Relaxed point defects in Cu2HgSnTe2Se2 (C2)

Each is one defect in a periodic cell, named by the atoms that it adds and removes. Nearby atoms may have rearranged, and its site needn't be the most stable one. Unless it was free, the lattice is the bulk crystal's, which may come from another functional.

One Cu vacancy (Cu31Hg16Se32Sn16Te32, charge -1), relaxed in r2SCAN+rVV10:
127
Lattice="-15.9485 0 5.3452 -10.5633 -12.0609 -5.4154 10.5633 -12.0609 5.4154" pbc="T T T"
Se -9.716 -10.668 -3.318
Sn -5.29 -14.952 -2.674
Sn -11.887 -11.878 -2.72
Se -7.413 -13.599 -2.253
Se -14.073 -10.592 -2.136
Se -7.438 -7.592 -2.135
Cu -9.246 -9.116 -1.573
Cu -9.12 -15.082 -1.509
Cu -15.846 -12.107 -1.511
Te -4.382 -16.574 -0.604
Te -11.013 -13.534 -0.649
Te -17.686 -10.535 -0.638
Te -4.428 -10.5 -0.631
Te -11.02 -7.5 -0.632
Te -4.407 -4.477 -0.609
Hg -6.662 -12.162 -0.158
Hg -13.259 -15.09 -0.055
Hg -13.267 -9.073 -0.058
Hg -6.655 -6.073 -0.063
Hg -6.643 -18.12 -0.031
Hg -20.015 -12.006 -0.039
Hg 0 -21.21 0.09
Te -2.224 -19.577 0.608
Te -8.87 -16.549 0.594
Te -15.498 -13.54 0.588
Te -2.244 -13.531 0.604
Te -22.281 -10.574 0.64
Te -8.842 -10.517 0.564
Te -15.497 -7.505 0.581
Te -2.236 -7.493 0.61
Te -8.864 -4.48 0.604
Te -2.21 -1.458 0.619
Cu -10.667 -12.087 1.447
Cu -4.064 -21.148 1.489
Cu -10.695 -18.141 1.474
Cu 2.557 -18.149 1.499
Cu -17.349 -15.105 1.454
Cu -4.078 -15.105 1.483
Cu 2.559 -12.097 1.497
Cu -17.336 -9.085 1.455
Cu -4.078 -9.071 1.472
Cu -10.705 -6.053 1.476
Cu 2.568 -6.041 1.494
Cu -4.046 -3.026 1.482
Se -19.123 -13.584 2.042
Se -5.831 -19.62 2.095
Se -12.459 -16.604 2.07
Se 0.798 -16.605 2.104
Se -5.839 -13.565 2.06
Se -12.448 -10.574 2.065
Se 0.797 -10.567 2.103
Se -19.08 -7.535 2.063
Se -5.837 -7.543 2.088
Se -12.467 -4.527 2.091
Se 0.812 -4.508 2.1
Se -5.829 -1.521 2.088
Sn -21.227 -8.908 2.579
Sn -7.967 -20.965 2.683
Sn -14.594 -17.954 2.672
Sn -1.342 -17.951 2.688
Sn -7.956 -14.927 2.667
Sn -14.594 -11.909 2.655
Sn -1.338 -11.92 2.688
Sn -7.967 -8.912 2.656
Sn -14.603 -5.88 2.661
Sn -1.316 -5.865 2.679
Sn -7.983 -2.845 2.685
Se -16.753 -16.615 3.226
Se -10.116 -13.599 3.239
Se -16.767 -10.601 3.231
Se -10.117 -7.574 3.245
Se -10.135 -19.653 3.256
Se -3.494 -16.616 3.262
Se 3.136 -13.602 3.28
Se -3.49 -10.576 3.251
Se 3.137 -7.562 3.273
Se -16.735 -4.523 3.255
Se -3.484 -4.548 3.258
Se -10.147 -1.537 3.27
Cu -18.504 -18.148 3.847
Cu -18.565 -12.099 3.85
Cu -5.262 -18.127 3.896
Cu -11.878 -15.119 3.872
Cu 1.369 -15.12 3.908
Cu -5.256 -12.093 3.87
Cu -11.887 -9.085 3.87
Cu 1.377 -9.082 3.908
Cu -5.254 -6.056 3.887
Cu -18.512 -6.038 3.866
Cu -11.994 -2.992 3.889
Cu -11.864 -21.198 3.952
Te -13.728 -19.587 4.746
Te -13.715 -13.537 4.74
Te -13.719 -7.503 4.746
Te -7.09 -16.542 4.768
Te -0.459 -13.533 4.783
Te -7.086 -10.521 4.757
Te 6.179 -10.521 4.795
Te -0.459 -7.501 4.771
Te -7.09 -4.481 4.759
Te -13.658 -1.317 4.848
Hg -9.332 -18.134 5.34
Hg -15.968 -15.109 5.33
Hg -9.335 -12.099 5.344
Hg -15.968 -9.081 5.313
Hg -9.342 -6.059 5.35
Hg -15.866 -2.949 5.301
Hg -2.708 -15.117 5.367
Hg 3.926 -12.087 5.379
Hg -2.701 -9.09 5.373
Te -11.561 -16.556 5.975
Te -4.921 -13.524 5.978
Te -11.557 -10.516 5.975
Te 1.699 -10.519 6.011
Te -4.921 -7.494 5.986
Te -11.551 -4.471 5.964
Cu -6.747 -15.096 6.869
Cu -0.138 -12.099 6.897
Cu -6.733 -9.092 6.86
Se -8.516 -13.576 7.475
Se -1.893 -10.562 7.497
Se -8.508 -7.569 7.46
Sn -10.653 -14.928 8.049
Sn -4.006 -11.948 8.09
Sn -10.655 -8.898 8.057
Se -6.147 -10.579 8.65
Cu -7.918 -12.088 9.273
